Relaxed structures: I4/mmm TaNi2(001) on P-3m1 Mg3Nb6O11(01-12)

8 cells of TaNi2(001) on 1 of Mg3Nb6O11(01-12), with [010] along [2-1-10]; the film is strained by +2.3% and −3.8% in the plane and +0.7% along its normal. The learned potential PET-MAD placed the film on the substrate, for up to three pairs of terminations. DFT then relaxed up to 6 Å on each side of the interface, with the rest of the substrate held and the rest of the film rigid, and the same atoms of each slab alone.

The interface (24 Mg, 48 Nb, 48 Ni, 88 O and 24 Ta atoms), relaxed in r2SCAN+rVV10:
232
Lattice="6.0312 0 0 0 12.8281 0 0 0 50.4" pbc="T T F"
O 4.225 0.015 7.338
O 5.873 7.954 7.752
O 2.778 7.932 8.044
Nb 3.429 1.432 8.175
O 1.883 2.595 8.165
O 4.618 2.851 8.345
Nb 1.235 9.325 8.478
Nb 4.45 9.065 8.557
Mg 0.029 6.268 8.658
O 2.998 10.579 8.669
Mg 3.07 4.145 8.872
Nb 4.797 11.733 9.148
Mg 0.264 2.422 9.335
O 1.617 5.458 9.35
O 4.422 5.559 9.364
Nb 1.49 11.806 9.464
O 0.117 0.468 9.761
O 3.104 0.518 9.812
Nb 2.966 6.944 9.999
O 1.402 8.349 10.312
O 4.494 8.432 10.419
O 3.022 3.51 10.822
Nb 6.012 9.901 10.777
O 0.043 3.499 10.982
O 4.596 11.351 11.236
Nb 1.637 4.954 11.447
Nb 4.412 4.954 11.434
O 1.434 11.304 11.399
Mg 3.026 1.653 11.463
O 6.023 6.278 11.828
Mg 5.998 12.726 11.874
Nb 1.611 7.584 12.365
Nb 4.392 7.57 12.378
O 1.402 1.269 12.455
O 4.625 1.274 12.464
Mg 3.078 10.943 12.466
O 6.011 9.032 12.795
O 3.016 9.022 12.936
Nb 0 2.677 13.063
O 1.508 4.152 13.413
O 4.523 4.152 13.413
Nb 3.016 5.627 13.763
O 0 12.11 13.89
O 3.016 12.083 14.042
O 1.603 7.03 14.356
O 4.428 7.03 14.356
Mg 0 10.186 14.38
Nb 1.398 0.706 14.467
Nb 4.634 0.706 14.467
O 3.016 2.025 14.929
Mg 3.016 8.439 14.929
Nb 1.398 3.345 15.39
Nb 4.634 3.345 15.39
Mg 0 6.692 15.478
O 1.603 9.849 15.501
O 4.428 9.849 15.501
O 3.016 4.795 15.816
O 0 4.769 15.968
Nb 3.016 11.252 16.094
O 1.508 12.727 16.445
O 4.523 12.727 16.445
Nb 0 1.374 16.795
O 3.016 7.856 16.921
O 0 7.83 17.073
O 1.413 2.776 17.388
O 4.619 2.776 17.388
Mg 3.016 5.933 17.411
Nb 1.618 9.28 17.499
Nb 4.413 9.28 17.499
Mg 0 4.186 17.96
O 0 10.6 17.96
Nb 1.618 11.919 18.422
Nb 4.413 11.919 18.422
Mg 3.016 2.439 18.509
O 1.413 5.595 18.533
O 4.619 5.595 18.533
O 0 0.542 18.847
O 3.016 0.515 18.999
Nb 0 6.998 19.126
O 1.508 8.473 19.476
O 4.523 8.473 19.476
Nb 3.016 9.948 19.826
O 0 3.603 19.953
O 3.016 3.576 20.105
Mg 0 1.679 20.443
O 1.603 11.351 20.419
O 4.428 11.351 20.419
Nb 1.398 5.027 20.53
Nb 4.634 5.027 20.53
O 3.016 6.346 20.992
Mg 3.016 12.76 20.992
Nb 1.398 7.666 21.453
Nb 4.634 7.666 21.453
Mg 0 11.014 21.541
O 1.603 1.342 21.564
O 4.428 1.342 21.564
O 3.016 9.116 21.878
O 0 9.09 22.031
Nb 3.016 2.744 22.157
O 1.508 4.22 22.507
O 4.523 4.22 22.507
Nb 0 5.695 22.858
O 3.016 12.178 22.984
O 0 12.151 23.136
O 1.413 7.097 23.451
O 4.619 7.097 23.451
Mg 3.016 10.254 23.474
Nb 1.618 0.773 23.562
Nb 4.413 0.773 23.562
O 0 2.093 24.023
Mg 0 8.507 24.023
Nb 1.618 3.412 24.484
Nb 4.413 3.412 24.484
Mg 3.016 6.76 24.572
O 1.413 9.916 24.596
O 4.619 9.916 24.596
O 0 4.863 24.91
O 3.016 4.836 25.062
Nb 0 11.319 25.189
O 1.508 12.794 25.539
O 4.523 12.794 25.539
Nb 3.016 1.441 25.889
O 6.022 7.892 26.01
O 3.014 7.821 26.238
O 1.611 2.865 26.504
O 4.409 2.869 26.508
Mg 6.013 5.982 26.601
Nb 1.397 9.318 26.584
Nb 4.621 9.325 26.586
O 3.02 10.642 27.017
Mg 3.005 4.283 27.141
Nb 1.408 11.964 27.492
Nb 4.65 11.985 27.492
Mg 6.017 2.496 27.579
O 1.588 5.662 27.788
O 4.411 5.669 27.825
O 0.048 0.559 27.945
O 3.021 0.591 27.878
Nb 2.986 7.089 28.332
O 1.457 8.498 28.574
O 4.502 8.518 28.577
Nb 6.012 9.995 28.852
O 3.005 3.746 29.189
O 5.996 3.776 29.236
Mg 3.116 1.767 29.425
O 1.413 11.376 29.458
O 4.635 11.417 29.459
Nb 1.617 5.2 29.835
Nb 4.356 5.157 29.866
O 4.868 1.408 30.085
O 5.975 6.47 30.104
Mg 0.055 12.608 30.23
O 1.566 1.263 30.479
Mg 3.04 11.242 30.607
Nb 4.317 7.847 30.699
Nb 1.439 7.851 30.709
Nb 0.189 2.493 30.755
O 5.873 9.248 30.823
O 2.883 9.314 30.785
O 1.45 4.031 31.514
Ni 2.891 6.439 32.335
Ni 2.794 2.879 32.629
Ni 5.461 6.368 32.59
Ni 2.713 9.232 32.685
Ni 5.72 9.295 32.69
Ni 2.583 12.669 32.746
Ni 5.327 2.875 32.819
Ni 5.546 12.706 32.8
Ta 1.089 4.562 33.473
Ta 4.088 4.647 33.919
Ta 1.089 11.048 33.893
Ta 4.105 11.037 33.926
Ta 1.036 1.414 34.02
Ta 1.142 7.71 33.954
Ta 4.038 1.358 34.122
Ta 4.163 7.779 34.057
Ni 2.502 3.122 35.203
Ni 2.524 6.093 35.178
Ni 5.715 6.075 35.208
Ni 2.58 9.429 35.216
Ni 5.663 9.425 35.223
Ni 5.666 3.137 35.261
Ni 2.55 12.544 35.319
Ni 5.641 12.552 35.329
Ni 1.085 1.41 36.543
Ni 4.092 4.609 36.547
Ni 1.092 7.795 36.529
Ni 4.106 7.762 36.542
Ni 4.105 10.971 36.54
Ni 4.086 1.426 36.572
Ni 1.108 4.6 36.592
Ni 1.091 10.964 36.56
Ta 2.595 2.984 37.87
Ta 5.611 2.984 37.87
Ta 2.595 6.191 37.87
Ta 5.611 6.191 37.87
Ta 2.595 9.398 37.87
Ta 5.611 9.398 37.87
Ta 2.595 12.605 37.87
Ta 5.611 12.605 37.87
Ni 1.086 1.382 39.182
Ni 4.101 1.382 39.182
Ni 1.086 4.589 39.182
Ni 4.101 4.589 39.182
Ni 1.086 7.796 39.182
Ni 4.101 7.796 39.182
Ni 1.086 11.003 39.182
Ni 4.101 11.003 39.182
Ni 2.593 2.986 40.448
Ni 5.609 2.986 40.448
Ni 2.593 6.193 40.448
Ni 5.609 6.193 40.448
Ni 2.593 9.4 40.448
Ni 5.609 9.4 40.448
Ni 2.593 12.607 40.448
Ni 5.609 12.607 40.448
Ta 1.084 1.378 41.813
Ta 4.1 1.378 41.813
Ta 1.084 4.585 41.813
Ta 4.1 4.585 41.813
Ta 1.084 7.792 41.813
Ta 4.1 7.792 41.813
Ta 1.084 10.999 41.813
Ta 4.1 10.999 41.813
Ni 2.591 2.982 43.059
Ni 5.607 2.982 43.059
Ni 2.591 6.189 43.059
Ni 5.607 6.189 43.059
Ni 2.591 9.396 43.059
Ni 5.607 9.396 43.059
Ni 2.591 12.603 43.059
Ni 5.607 12.603 43.059

The strained slab of I4/mmm TaNi2(001) alone (48 Ni and 24 Ta atoms), relaxed in r2SCAN+rVV10:
72
Lattice="6.0312 0 0 0 12.8281 0 0 0 24" pbc="T T F"
Ni 2.554 3.023 6.817
Ni 5.57 3.023 6.817
Ni 2.554 6.23 6.817
Ni 5.57 6.23 6.817
Ni 2.554 9.437 6.817
Ni 5.57 9.437 6.817
Ni 2.554 12.644 6.817
Ni 5.57 12.644 6.817
Ta 1.047 1.42 8.07
Ta 4.062 1.42 8.07
Ta 1.047 4.627 8.07
Ta 4.062 4.627 8.07
Ta 1.047 7.834 8.07
Ta 4.062 7.834 8.07
Ta 1.047 11.041 8.07
Ta 4.062 11.041 8.07
Ni 2.554 3.023 9.405
Ni 5.57 3.023 9.405
Ni 2.554 6.23 9.405
Ni 5.57 6.23 9.405
Ni 2.554 9.437 9.405
Ni 5.57 9.437 9.405
Ni 2.554 12.644 9.405
Ni 5.57 12.644 9.405
Ni 1.046 1.42 10.672
Ni 4.062 1.42 10.672
Ni 1.046 4.627 10.672
Ni 4.062 4.627 10.672
Ni 1.046 7.834 10.672
Ni 4.062 7.834 10.672
Ni 1.046 11.041 10.672
Ni 4.062 11.041 10.672
Ta 2.554 3.023 12.001
Ta 5.57 3.023 12.001
Ta 2.554 6.23 12.001
Ta 5.57 6.23 12.001
Ta 2.554 9.437 12.001
Ta 5.57 9.437 12.001
Ta 2.554 12.644 12.001
Ta 5.57 12.644 12.001
Ni 1.045 1.42 13.313
Ni 4.06 1.42 13.313
Ni 1.045 4.627 13.313
Ni 4.06 4.627 13.313
Ni 1.045 7.834 13.313
Ni 4.06 7.834 13.313
Ni 1.045 11.041 13.313
Ni 4.06 11.041 13.313
Ni 2.552 3.024 14.58
Ni 5.568 3.024 14.58
Ni 2.552 6.231 14.58
Ni 5.568 6.231 14.58
Ni 2.552 9.438 14.58
Ni 5.568 9.438 14.58
Ni 2.552 12.645 14.58
Ni 5.568 12.645 14.58
Ta 1.043 1.416 15.945
Ta 4.059 1.416 15.945
Ta 1.043 4.623 15.945
Ta 4.059 4.623 15.945
Ta 1.043 7.83 15.945
Ta 4.059 7.83 15.945
Ta 1.043 11.037 15.945
Ta 4.059 11.037 15.945
Ni 2.55 3.02 17.19
Ni 5.566 3.02 17.19
Ni 2.55 6.227 17.19
Ni 5.566 6.227 17.19
Ni 2.55 9.434 17.19
Ni 5.566 9.434 17.19
Ni 2.55 12.641 17.19
Ni 5.566 12.641 17.19
